Relaxed point defects in Sr2Al2O5 (Ima2)

Each is one defect in a periodic cell, named by the atoms that it adds and removes. Nearby atoms may have rearranged, and its site needn't be the most stable one. Unless it was free, the lattice is the bulk crystal's, which may come from another functional.

Al in place of one O atom (Al21O49Sr20, charge +1), loosely relaxed in r2SCAN:
90
Lattice="-7.4335 2.7735 8.1345 7.4335 2.7735 8.1345 -7.4335 8.3206 -2.7115" pbc="T T T"
O -2.071 2.868 -0.066
O -5.322 8.604 -0.107
Al -7.36 8.328 -0.034
O -7.21 6.877 1.327
O -7.476 9.701 1.346
O 0.001 1.404 1.35
O -3.716 7.296 1.643
O -5.24 5.132 2.515
O -2.192 5.132 2.514
Sr -1.72 2.65 2.645
Sr -8.986 8.124 2.617
Sr -5.671 8.524 2.62
Sr -1.76 8.523 2.621
Al -7.043 5.482 2.672
Al -0.389 5.482 2.672
Al -3.716 5.932 2.703
O -0.102 4.148 4.013
O -7.109 6.892 4.01
O -0.322 6.892 4.009
O -7.565 9.658 4.021
O -3.716 6.679 4.262
O -11.149 10.131 4.498
O -9.877 7.617 4.983
O 2.149 2.69 5.267
O -5.291 2.956 5.31
O -2.141 2.957 5.31
Al -7.167 8.308 5.313
Al -0.264 8.308 5.313
O -5.322 8.661 5.339
O -2.109 8.661 5.339
Al -0.226 2.744 5.374
Al -3.716 7.966 5.446
Al -11.149 8.693 5.44
Sr -1.558 11.096 5.433
Al -3.716 2.221 5.509
Sr -8.787 5.444 5.454
Sr 1.355 5.444 5.454
Sr -5.569 5.457 5.5
Sr -1.862 5.458 5.5
Al 3.718 3.333 5.711
O -7.264 6.925 6.705
O -0.166 6.925 6.704
O -7.63 9.613 6.68
O 0.199 9.613 6.681
O -7.33 4.089 6.778
O -0.102 4.089 6.778
O -3.715 7.031 6.892
O -11.149 9.266 7.073
O 3.718 3.391 7.45
Sr -9.122 8.108 8.035
Sr 1.69 8.107 8.036
Sr -5.825 8.452 8.017
Sr -1.606 8.451 8.016
O -9.543 11.378 8.027
Sr 1.56 2.776 8.143
O 2.073 5.641 8.069
O -5.554 10.914 8.068
O -1.878 10.914 8.067
Al -7.505 11.102 8.1
Sr -1.714 2.85 8.167
Sr -5.717 2.851 8.167
O -5.328 5.346 8.188
O -2.103 5.345 8.188
Al -7.28 5.525 8.174
Al -0.151 5.525 8.174
Al -11.149 10.676 8.16
Al 3.718 4.964 8.253
Al -3.716 11.18 8.297
Al -3.715 6.084 8.376
O 0.001 4.178 9.484
O -7.328 6.949 9.463
O -0.104 6.949 9.464
O -7.655 9.65 9.462
O -7.389 12.474 9.48
O 3.718 4.346 9.928
O -3.716 11.886 9.945
Al -3.716 8.237 10.021
Sr 1.722 5.424 10.781
Sr -5.879 10.897 10.751
Sr -5.763 5.597 10.906
Sr -1.668 5.597 10.907
O -5.022 8.562 11.189
O -2.41 8.563 11.189
O 0.104 6.922 12.148
O -7.299 12.432 12.155
Al -3.716 9.159 12.394
O -4.988 10.39 13.117
O -2.145 5.464 13.402
Al 0.227 5.518 13.509
O -3.716 7.835 13.53

Al in place of one O atom (Al21O49Sr20, charge +3), loosely relaxed in r2SCAN:
90
Lattice="-7.4335 2.7735 8.1345 7.4335 2.7735 8.1345 -7.4335 8.3206 -2.7115" pbc="T T T"
O -6.828 7.726 -1.051
O -2.032 3.126 0.043
Sr -5.775 5.537 0.016
Al -7.818 8.104 0.399
O 0.272 1.882 1.219
O -7.51 9.58 1.315
O -7.37 6.813 1.466
O -3.876 7.16 1.488
O -2.229 5.227 2.615
O -5.457 5.282 2.724
Al -0.381 5.609 2.707
Al -3.836 5.928 2.748
Sr -1.855 8.287 2.682
Sr -1.642 2.803 2.829
Sr -5.75 8.364 2.784
Sr -9.181 8.174 3.177
O -0.3 6.84 4.031
O 0.021 4.258 4.113
O -3.709 6.841 4.211
O -7.451 9.705 4.178
O -11.011 9.808 4.246
O -7.28 7.01 4.257
O -4.72 3.346 5.17
Al -0.16 8.136 5.254
Al -3.398 2.317 5.44
O 1.997 2.551 5.437
Sr -5.752 5.446 5.411
Sr 1.711 5.723 5.435
O -1.797 2.937 5.469
Al 3.648 3.155 5.536
Sr -1.768 5.409 5.516
Al -7.052 8.379 5.532
Al -11.411 8.697 5.527
O -5.231 8.693 5.548
Sr -1.567 11.077 5.518
Al 0.06 2.803 5.565
O -10.145 7.572 5.562
Al -3.697 7.866 5.595
O -2.077 8.56 5.652
O -7.568 3.904 6.588
O 0.2 4.216 6.824
O -0.117 7.041 6.761
O -7.518 9.651 6.808
O -7.198 6.941 6.896
O -3.907 6.765 6.955
O -11.313 9.666 6.962
O 3.857 3.86 7.11
Sr -5.738 2.556 7.323
Sr -9.282 8.44 8.023
O -2.082 10.623 8.024
O -1.912 5.309 8.134
O 2.182 5.885 8.078
O -5.326 10.834 8.134
Al -7.479 11.096 8.149
O -9.414 11.286 8.101
Sr -1.697 2.805 8.193
Sr 1.761 2.818 8.227
Al 3.78 5.198 8.243
Al 0.05 5.514 8.17
Sr -1.79 8.101 8.217
Al -11.131 10.92 8.182
Al -3.673 11.409 8.227
Al -3.608 5.684 8.292
Al -7.681 5.964 8.293
Sr -5.675 8.448 8.314
O -4.652 4.322 8.534
O 0.155 4.135 9.53
O -0.06 6.868 9.46
O -7.614 9.763 9.526
O -7.384 7.17 9.574
O -3.697 6.767 9.67
Al -5.774 3.637 9.804
O 3.822 4.418 9.808
O -3.501 12.055 9.803
Sr -1.7 5.443 10.756
Al -0.001 8.191 10.844
O -5.057 8.81 10.801
Sr -5.779 11.025 10.764
Sr 1.732 5.579 10.933
O -1.913 8.513 10.879
Al -3.552 8.001 10.953
Sr -5.684 6.061 11.109
O 0.08 4.173 12.233
O -0.174 6.855 12.155
O -7.635 12.338 12.189
O -3.759 7.193 12.482
O -2.261 5.137 13.367
Al -0.459 5.459 13.42
O -5.664 11.036 13.444
Sr -1.654 8.3 13.61

Al in place of one O atom (Al21O49Sr20, charge +5), loosely relaxed in r2SCAN:
90
Lattice="-7.4335 2.7735 8.1345 7.4335 2.7735 8.1345 -7.4335 8.3206 -2.7115" pbc="T T T"
O -5.305 8.651 -0.095
O -2.223 3.132 -0.002
Al -7.132 8.372 0.005
Sr -5.646 5.449 0.142
O -0.2 1.427 1.422
O -7.173 6.942 1.394
O -7.478 9.693 1.359
O -3.744 7.098 1.635
Al -0.303 5.527 2.702
Sr -9.037 8.286 2.666
Sr -1.759 8.369 2.718
O -5.29 5.196 2.844
O -2.119 5.271 2.842
Al -7.121 5.505 2.798
Sr -5.676 8.347 2.784
Sr -1.762 2.812 2.951
Al -3.718 5.932 2.991
O -0.034 6.91 4.005
O -7.439 9.748 4.033
O 0.153 4.146 4.109
O -7.317 6.892 4.053
O -11.383 9.826 4.338
O -3.729 6.576 4.664
Al -10.943 8.503 5.34
O 2.14 2.453 5.356
Al 0.323 2.723 5.432
Al 3.75 3.127 5.428
O -9.256 8.22 5.364
Al -7.449 8.364 5.369
Al -0.241 8.375 5.371
O -5.601 2.976 5.451
O -2.464 3.303 5.528
Sr -1.559 5.47 5.45
O -5.393 8.541 5.506
O -2.1 8.561 5.464
Sr -1.759 11.054 5.524
Al -3.938 2.424 5.567
Sr -5.841 5.439 5.557
Sr 1.659 5.525 5.56
Sr -5.734 11.016 5.555
Al -3.744 8.001 5.704
O 0.168 7.089 6.62
O 0.144 4.128 6.842
O -7.477 6.812 6.815
O -7.583 9.764 6.783
O 0.164 9.79 6.789
O 3.682 4.027 6.896
O -7.665 4.147 6.89
O -11.299 9.2 6.959
O -3.668 7.779 7.621
Sr -1.721 2.829 7.982
O -9.649 11.354 7.971
Sr -5.784 2.895 8.124
O -1.882 5.587 8.145
Al -3.498 6.074 8.065
Sr -6.166 8.245 8.065
Sr -9.251 8.3 8.107
Sr -1.226 8.309 8.128
Al -11.213 10.599 8.142
Al -7.8 11.102 8.099
Al 3.641 5.172 8.185
O -4.96 5.301 8.235
Al -7.836 5.547 8.221
O 2.014 5.793 8.159
Al -3.72 11.513 8.221
Al 0.131 5.464 8.275
O -4.974 10.337 8.267
O -2.433 10.374 8.258
Al -3.722 9.165 8.951
O -7.717 9.692 9.472
O -7.455 12.41 9.459
O 0.093 4.129 9.556
O -7.525 6.902 9.564
O 0.032 6.905 9.605
O 3.69 4.291 9.663
O -3.766 12.379 9.687
O -5.012 8.541 10.178
O -2.509 8.712 10.276
Sr -5.735 5.615 10.775
Sr -5.847 11.017 10.756
Sr -1.701 5.586 10.93
Sr 1.671 5.521 10.986
Al -3.806 8.49 11.415
O -3.688 6.954 12.155
O -0.181 6.973 12.242
O -7.368 12.422 12.244
O -4.042 9.762 12.644
O -2.067 5.238 13.558
Al -0.091 5.529 13.622
Sr -1.704 8.398 13.618

Al in place of one O atom (Al21O49Sr20, charge -1), loosely relaxed in r2SCAN:
90
Lattice="-7.4335 2.7735 8.1345 7.4335 2.7735 8.1345 -7.4335 8.3206 -2.7115" pbc="T T T"
O -2.144 3.172 -0.107
Sr -5.73 5.694 0.038
Al -7.556 8.265 0.029
O -5.646 8.436 0.041
O -0.262 1.444 1.35
O -7.482 6.909 1.378
O -7.668 9.697 1.403
O -3.701 7.475 1.64
O -11.155 9.691 1.623
O -5.208 5.276 2.548
O -2.066 5.363 2.583
Al -3.667 6.067 2.693
Sr -5.828 8.371 2.675
Sr -1.593 8.384 2.682
Sr -1.762 2.899 2.779
Sr -9.234 8.372 2.772
Sr 1.407 2.6 2.858
O -7.423 6.977 4.037
O 0.102 4.228 4.07
O -0.018 6.986 4.052
O -7.576 9.753 4.103
O -3.704 6.686 4.296
O -11.155 10.01 4.32
Sr -5.813 5.545 5.221
Sr -1.61 5.551 5.26
O -5.345 8.599 5.334
O -2.102 8.615 5.349
O 2.086 2.495 5.39
O -5.48 3.064 5.376
O -1.965 3.061 5.38
Sr 1.686 5.641 5.413
Al -7.429 8.349 5.429
Al 0.017 8.351 5.436
Sr -5.738 11.016 5.41
Sr -1.692 11.018 5.419
Al -0.113 2.803 5.487
Al 3.722 3.155 5.519
Al -3.72 7.948 5.456
O -9.55 8.088 5.45
Al -3.724 2.725 5.62
Al -11.155 8.806 5.562
O -7.54 4.225 6.823
O 0.104 4.221 6.825
O -7.309 6.939 6.772
O -0.121 6.94 6.782
O -7.442 9.684 6.77
O 0.015 9.684 6.778
O -3.724 7.128 6.994
O -11.152 9.684 7.057
O 3.722 3.798 7.16
Al -3.727 5.351 7.252
O 2.139 5.934 8.023
Al -7.698 5.621 8.139
Al 0.266 5.621 8.141
Sr -5.684 8.251 8.133
Sr -1.757 8.257 8.113
Sr -9.127 8.478 8.145
O -5.281 10.785 8.109
O -2.15 10.785 8.116
Sr -5.769 2.87 8.249
Sr -1.666 2.868 8.245
Al 3.716 5.194 8.205
Al -7.308 11.04 8.159
Al -11.148 11.11 8.18
O -9.218 11.211 8.161
Al -3.716 11.559 8.261
O -2.366 5.3 8.445
O -5.079 5.301 8.451
O 0.261 4.218 9.48
O -7.362 6.927 9.471
O -0.083 6.936 9.478
O -7.384 9.693 9.504
O -7.203 12.47 9.539
Al -3.72 5.386 9.655
O 3.721 4.537 9.802
Al -7.287 8.349 10.79
Al -0.238 8.35 10.79
O -5.314 8.539 10.792
O -2.154 8.556 10.784
Sr 1.76 5.662 10.914
Al -3.731 7.734 10.949
Sr -5.641 11.128 10.903
Sr -1.408 5.366 10.989
O -0.113 7.017 12.189
O -7.289 12.529 12.244
O -3.716 7.381 12.68
O -2.068 5.281 13.524
Al 0.104 5.577 13.625
Sr -1.692 8.42 13.559
O -5.326 10.862 13.588

Al in place of one O atom (Al21O49Sr20, charge -3), loosely relaxed in r2SCAN:
90
Lattice="-7.4335 2.7735 8.1345 7.4335 2.7735 8.1345 -7.4335 8.3206 -2.7115" pbc="T T T"
O -2.14 3.119 -0.114
Sr -5.734 5.632 0.001
Al -7.529 8.249 0.017
O -5.62 8.436 0.031
O -0.272 1.4 1.392
O -7.436 6.91 1.383
O -7.659 9.678 1.404
O -11.147 9.722 1.587
O -3.718 7.412 1.669
O -5.303 5.313 2.609
O -2.137 5.311 2.606
Sr -5.811 8.386 2.68
Sr -1.622 8.387 2.678
Sr 1.326 2.655 2.833
Sr -1.799 2.863 2.772
Al -3.719 6.036 2.751
Sr -9.217 8.335 2.766
O -7.368 6.956 4.044
O -0.063 6.959 4.041
O 0.05 4.229 4.074
O -7.567 9.717 4.111
O -3.716 6.676 4.345
O -11.147 9.953 4.291
O 2.018 2.534 5.378
O -5.494 3.018 5.416
O -1.936 3.022 5.42
Al 3.716 3.13 5.429
Sr -5.762 5.514 5.419
Sr -1.665 5.517 5.416
Sr 1.658 5.627 5.429
O -9.554 8.057 5.417
Al -7.44 8.348 5.431
Al 0.013 8.351 5.427
O -5.323 8.618 5.361
O -2.11 8.618 5.36
Sr -5.738 11.031 5.43
Sr -1.693 11.031 5.427
Al -0.072 2.789 5.504
Al -3.717 7.937 5.512
Al -11.147 8.778 5.549
Al -3.715 2.742 5.645
O -7.378 6.992 6.746
O -0.04 6.999 6.74
O -7.593 4.168 6.806
O 0.176 4.166 6.802
O -7.464 9.688 6.776
O 0.033 9.69 6.773
O 3.717 3.731 7.119
O -3.719 7.138 7.061
O -11.15 9.615 7.076
Al -3.7 5.411 7.649
O 2.145 5.896 8.021
O -5.622 5.47 8.135
O -1.791 5.477 8.085
Al -7.501 5.591 8.13
Al 0.076 5.593 8.12
Sr -9.132 8.403 8.137
Sr -5.728 2.919 8.218
Sr -1.701 2.922 8.218
Al 3.718 5.142 8.158
Sr -5.714 8.21 8.16
Sr -1.716 8.208 8.155
O -5.279 10.743 8.161
O -2.155 10.738 8.158
Al -11.151 11.038 8.216
Al -7.338 11.024 8.153
O -9.248 11.21 8.167
Al -3.716 11.518 8.267
O 0.268 4.173 9.522
O -7.451 6.952 9.507
O 0.015 6.951 9.503
O -7.431 9.685 9.518
O -7.212 12.453 9.535
O 3.717 4.437 9.749
Al -3.734 5.112 10.004
Al -7.389 8.341 10.816
Al -0.041 8.337 10.817
O -5.3 8.464 10.76
O -2.134 8.462 10.759
Sr 1.792 5.634 10.903
Sr -5.648 11.113 10.897
Sr -1.338 5.428 10.957
Al -3.717 7.666 10.989
O -0.05 6.997 12.207
O -7.298 12.493 12.242
O -3.715 7.46 12.741
O -2.017 5.31 13.513
O -5.308 10.834 13.545
Al 0.073 5.563 13.632
Sr -1.651 8.397 13.566

Al in place of one O atom (Al21O49Sr20, charge +2, atomic moments summing to 0.3 μB), loosely relaxed in r2SCAN:
90
Lattice="-7.4335 2.7735 8.1345 7.4335 2.7735 8.1345 -7.4335 8.3206 -2.7115" pbc="T T T"
O -2.053 2.898 -0.091
O -5.337 8.569 -0.108
Al -7.376 8.295 -0.044
O -7.263 6.881 1.319
O -7.508 9.678 1.334
O -0.039 1.378 1.356
O -3.716 7.32 1.663
O -5.257 5.169 2.508
O -2.175 5.169 2.508
Sr -1.68 2.719 2.645
Sr -8.987 8.147 2.628
Sr -5.686 8.515 2.617
Sr -1.746 8.514 2.617
Al -7.067 5.497 2.672
Al -0.364 5.496 2.671
Al -3.716 5.94 2.706
O -0.088 4.152 4.019
O -7.126 6.893 4.009
O -0.305 6.893 4.008
O -7.565 9.662 4.028
O -3.716 6.629 4.293
O -11.149 10.147 4.508
O -9.881 7.632 4.972
O 2.135 2.68 5.285
O -5.296 2.953 5.308
O -2.138 2.953 5.308
Al -7.15 8.307 5.32
Al -0.28 8.307 5.32
O -5.313 8.653 5.322
O -2.117 8.652 5.322
Al -0.219 2.743 5.381
Al -3.715 7.952 5.431
Al -11.149 8.708 5.449
Sr -5.859 11.083 5.406
Sr -1.573 11.083 5.406
Al -3.717 2.228 5.517
Sr -5.587 5.45 5.491
Sr -8.794 5.452 5.453
Sr -1.845 5.451 5.491
Sr 1.363 5.451 5.453
Al 3.719 3.332 5.692
O -7.26 6.931 6.706
O -0.171 6.931 6.705
O -7.589 9.625 6.695
O 0.157 9.625 6.695
O -7.33 4.097 6.785
O -0.102 4.097 6.784
O -3.715 7.1 6.933
O -11.149 9.25 7.091
O 3.718 3.452 7.44
O 2.055 5.671 8.043
Sr -9.099 8.134 8.039
Sr 1.667 8.133 8.039
Sr -5.805 8.403 8.038
Sr -1.627 8.402 8.039
O -5.402 10.832 8.048
O -2.03 10.832 8.048
O -9.528 11.343 8.026
Al -7.488 11.068 8.09
Sr -5.726 2.847 8.174
Sr -1.705 2.847 8.174
Al 3.718 5.031 8.223
O -5.329 5.343 8.218
O -2.102 5.343 8.218
Al -7.321 5.519 8.169
Al -0.11 5.519 8.169
Al -11.149 10.669 8.166
Al -3.716 11.404 8.247
Al -3.716 6.045 8.334
O 0.042 4.151 9.49
O -7.321 6.939 9.473
O -0.11 6.939 9.473
O -7.602 9.655 9.454
O -7.357 12.451 9.468
O 3.718 4.529 9.935
O -3.716 11.879 9.954
Al -3.715 7.901 10.187
Sr 1.681 5.493 10.78
Sr -5.878 10.92 10.763
Sr -5.799 5.515 10.918
Sr -1.632 5.515 10.917
O -5.013 8.587 11.145
O -2.418 8.588 11.144
O 0.089 6.926 12.153
O -7.3 12.436 12.163
Al -3.716 9.203 12.378
O -4.984 10.405 13.107
O -2.13 5.456 13.42
Al 0.218 5.517 13.516
O -3.715 7.829 13.456

Al in place of one O atom (Al21O49Sr20, charge +4, atomic moments summing to 0.4 μB), loosely relaxed in r2SCAN:
90
Lattice="-7.4335 2.7735 8.1345 7.4335 2.7735 8.1345 -7.4335 8.3206 -2.7115" pbc="T T T"
O -2.206 3.071 -0.057
O -5.292 8.65 -0.12
Al -7.107 8.362 -0.006
Sr -5.649 5.428 0.112
O -7.465 9.684 1.34
O -0.167 1.406 1.394
O -7.16 6.942 1.379
O -3.748 7.117 1.634
Al -0.304 5.524 2.71
Sr -9.019 8.304 2.662
Sr -1.772 8.375 2.731
O -5.285 5.192 2.809
O -2.127 5.258 2.815
Al -7.112 5.511 2.785
Sr -5.671 8.37 2.792
Sr -1.716 2.808 2.902
Al -3.719 5.936 2.966
O -7.308 6.886 4.036
O -0.064 6.915 4.028
O -7.425 9.74 4.037
O 0.152 4.174 4.081
O -11.311 9.952 4.417
O -3.728 6.606 4.615
O 2.132 2.48 5.322
O -9.26 8.207 5.344
Al -10.936 8.549 5.34
Al 0.268 2.734 5.42
O -5.539 2.968 5.415
O -2.328 3.177 5.433
Al -7.445 8.338 5.378
Al -0.245 8.357 5.381
Al 3.74 3.143 5.497
Sr -1.625 5.457 5.476
Sr 1.648 5.528 5.54
O -5.399 8.512 5.521
O -2.102 8.539 5.486
Sr -1.732 11.023 5.532
Al -3.874 2.4 5.563
Sr -5.797 5.443 5.555
Sr -5.762 10.99 5.557
Al -3.747 7.962 5.761
O 0.149 7.055 6.647
O 0.143 4.114 6.811
O -7.483 6.832 6.784
O -7.595 9.752 6.796
O 0.186 9.752 6.78
O -7.657 4.133 6.85
O -11.282 9.184 6.979
O 3.674 3.814 7.096
O -3.677 7.78 7.652
Sr -1.71 2.849 7.994
O -5.065 5.344 7.987
O -1.894 5.561 8.048
O -9.642 11.344 7.978
Sr -5.772 2.924 8.099
O 2.027 5.768 8.123
Sr -6.149 8.224 8.062
Sr -9.25 8.264 8.102
Sr -1.26 8.29 8.128
Al -11.205 10.594 8.137
Al -7.806 11.097 8.102
Al 3.648 5.131 8.223
Al -7.781 5.528 8.177
Al 0.084 5.473 8.225
O -4.99 10.362 8.229
O -2.445 10.386 8.192
Al -3.724 11.531 8.243
Al -3.551 6.059 8.363
Al -3.735 9.173 8.944
O 0.078 4.13 9.536
O -7.522 6.89 9.537
O -7.728 9.683 9.484
O -7.453 12.404 9.465
O 0.024 6.91 9.588
O 3.694 4.458 9.818
O -3.756 12.22 9.807
O -5.044 8.596 10.207
O -2.526 8.804 10.303
Sr -5.705 5.625 10.768
Sr -5.865 11.017 10.757
Sr -1.727 5.591 10.919
Sr 1.636 5.528 10.964
Al -3.826 8.571 11.435
O -0.164 6.971 12.232
O -7.376 12.425 12.241
O -3.686 7.131 12.361
O -4.125 9.879 12.63
O -2.081 5.245 13.537
Al -0.09 5.527 13.6
Sr -1.685 8.402 13.585

Al in place of one O atom (Al21O49Sr20, charge -2, atomic moments summing to 0.3 μB), loosely relaxed in r2SCAN:
90
Lattice="-7.4335 2.7735 8.1345 7.4335 2.7735 8.1345 -7.4335 8.3206 -2.7115" pbc="T T T"
O -2.15 3.161 -0.082
Sr -5.692 5.697 0.066
Al -7.532 8.256 0.052
O -5.622 8.456 0.064
O -0.256 1.432 1.371
O -7.451 6.895 1.394
O -7.664 9.669 1.406
O -3.7 7.276 1.512
O -11.154 9.714 1.587
O -5.202 5.211 2.6
O -2.062 5.309 2.625
Al -3.664 6.006 2.696
Sr -5.765 8.401 2.711
Sr -1.656 8.413 2.713
Sr -1.765 2.861 2.802
Sr -9.221 8.363 2.787
Sr 1.423 2.616 2.881
O -7.417 6.969 4.045
O 0.079 4.239 4.064
O -0.024 6.977 4.059
O -7.597 9.731 4.136
O -3.7 6.764 4.233
O -11.153 9.944 4.264
Sr -5.816 5.551 5.233
Sr -1.603 5.554 5.276
O 1.881 2.624 5.445
O -5.491 3.047 5.396
O -1.951 3.045 5.397
Sr 1.727 5.549 5.419
Al -3.716 7.999 5.425
O -5.398 8.561 5.4
O -2.036 8.569 5.418
Sr -5.741 11.005 5.422
Sr -1.691 11.006 5.428
Al -0.071 2.798 5.513
Al 3.718 2.952 5.532
O -9.562 8.036 5.467
Al -7.444 8.324 5.452
Al 0.019 8.326 5.46
Al -11.152 8.781 5.541
Al -3.722 2.719 5.611
O -7.334 6.926 6.786
O -0.096 6.929 6.797
O -7.475 9.681 6.797
O 0.049 9.681 6.806
O -7.508 4.237 6.858
O 0.072 4.234 6.861
O -3.722 7.114 6.949
O -11.15 9.755 6.971
O 3.719 3.819 7.102
Al -3.726 5.347 7.223
O 2.142 5.923 8.051
Sr -5.689 8.232 8.132
Sr -1.751 8.235 8.116
O -2.151 10.749 8.14
O -5.282 10.752 8.132
Sr -1.676 2.862 8.249
Al 3.715 5.168 8.197
Al -7.701 5.617 8.15
Al 0.266 5.618 8.154
Sr -9.163 8.482 8.17
Al -7.331 11.033 8.183
Al -11.147 11.109 8.181
O -9.239 11.232 8.185
Sr -5.759 2.86 8.255
Al -3.716 11.525 8.263
O -5.075 5.294 8.425
O -2.366 5.298 8.419
O 0.252 4.205 9.504
O -7.355 6.916 9.48
O -0.088 6.926 9.489
O -7.414 9.678 9.52
O -7.206 12.442 9.545
Al -3.718 5.402 9.622
O 3.722 4.467 9.772
Al -7.312 8.343 10.81
Al -0.218 8.347 10.81
O -5.308 8.533 10.815
O -2.153 8.547 10.811
Sr 1.764 5.621 10.937
Al -3.728 7.707 10.931
Sr -5.654 11.116 10.921
Sr -1.422 5.381 11.02
O -0.086 7.028 12.184
O -7.268 12.505 12.277
O -3.716 7.171 12.605
O -1.878 5.404 13.581
Sr -1.733 8.324 13.566
O -5.306 10.807 13.605
Al 0.071 5.57 13.653

Al in place of one Sr atom (Al21O50Sr19, charge +1), loosely relaxed in r2SCAN:
90
Lattice="-7.4335 2.7735 8.1345 7.4335 2.7735 8.1345 -7.4335 8.3206 -2.7115" pbc="T T T"
O -2.104 3.027 -0.063
Al -7.144 8.307 -0.084
Sr -5.73 5.451 0.106
O -5.321 8.592 0.071
O -7.324 6.937 1.341
O -7.499 9.692 1.349
O -0.102 1.417 1.362
O -3.652 7.299 1.765
Sr -9.087 8.26 2.602
O -5.272 5.246 2.675
O -2.032 5.254 2.674
Sr -5.745 8.343 2.724
Sr -1.658 2.797 2.81
Al -3.661 5.915 2.838
Sr -1.682 8.342 2.799
O -7.408 6.942 4.042
O 0.129 4.178 4.072
O -0.064 7.007 4.094
O -7.514 9.721 4.06
O -3.671 6.566 4.45
O -11.563 10.354 4.6
O -9.673 8.21 5.203
O 2.132 2.475 5.39
Al 0.074 2.751 5.443
O -5.271 3.228 5.397
Sr -1.617 5.512 5.443
Sr -5.781 5.624 5.354
Sr 1.709 5.555 5.445
Al -7.426 8.375 5.384
O -5.397 8.542 5.386
O -2.196 8.669 5.371
O -2.082 3.014 5.464
Al 0.277 8.321 5.509
Sr -5.763 11.03 5.457
Sr -1.6 10.99 5.545
Al -3.71 2.427 5.6
Al 3.744 3.149 5.588
Al -3.754 7.914 5.556
Al -11.278 8.862 5.56
O 0.154 4.128 6.779
O -7.372 4.163 6.822
O -7.394 6.933 6.776
O -0.031 6.942 6.786
O -7.569 9.692 6.768
O 0.182 9.671 6.801
O -3.819 7.15 7.136
Al -5.766 3.135 7.204
O 3.745 3.754 7.227
O -11.158 9.281 7.242
O -4.913 4.59 7.88
Sr -1.697 2.839 8.132
O -1.945 5.321 8.08
Al 0.015 5.538 8.131
O 2.103 5.797 8.092
Sr -5.775 8.395 8.133
Sr -1.675 8.357 8.068
O -2.346 10.672 8.055
O -5.458 10.88 8.13
Al -7.456 11.108 8.133
O -9.531 11.377 8.061
Al -7.68 5.56 8.158
Al -3.637 5.757 8.192
Sr -9.11 8.306 8.164
Al 3.707 5.128 8.308
Al -11.144 10.697 8.26
Al -3.828 11.506 8.299
O 0.103 4.168 9.508
O -7.305 6.884 9.452
O -0.104 6.927 9.514
O -7.56 9.713 9.506
O -7.382 12.495 9.547
O -3.792 6.473 9.799
O 3.697 4.602 9.973
O -3.773 12.138 9.958
O -2.121 8.547 10.734
Sr -1.694 5.484 10.798
Al -7.416 8.308 10.837
Al -0.125 8.327 10.806
O -5.349 8.554 10.767
Sr -5.788 11.008 10.84
Sr -5.768 5.457 10.852
Sr 1.63 5.638 10.889
Al -3.737 7.857 10.909
O -0.195 6.974 12.225
O -6.988 12.781 12.277
O -3.678 7.235 12.555
Al -0.21 5.578 13.476
Sr -1.737 8.509 13.515
O -5.325 10.753 13.492
O -2.048 5.271 13.595
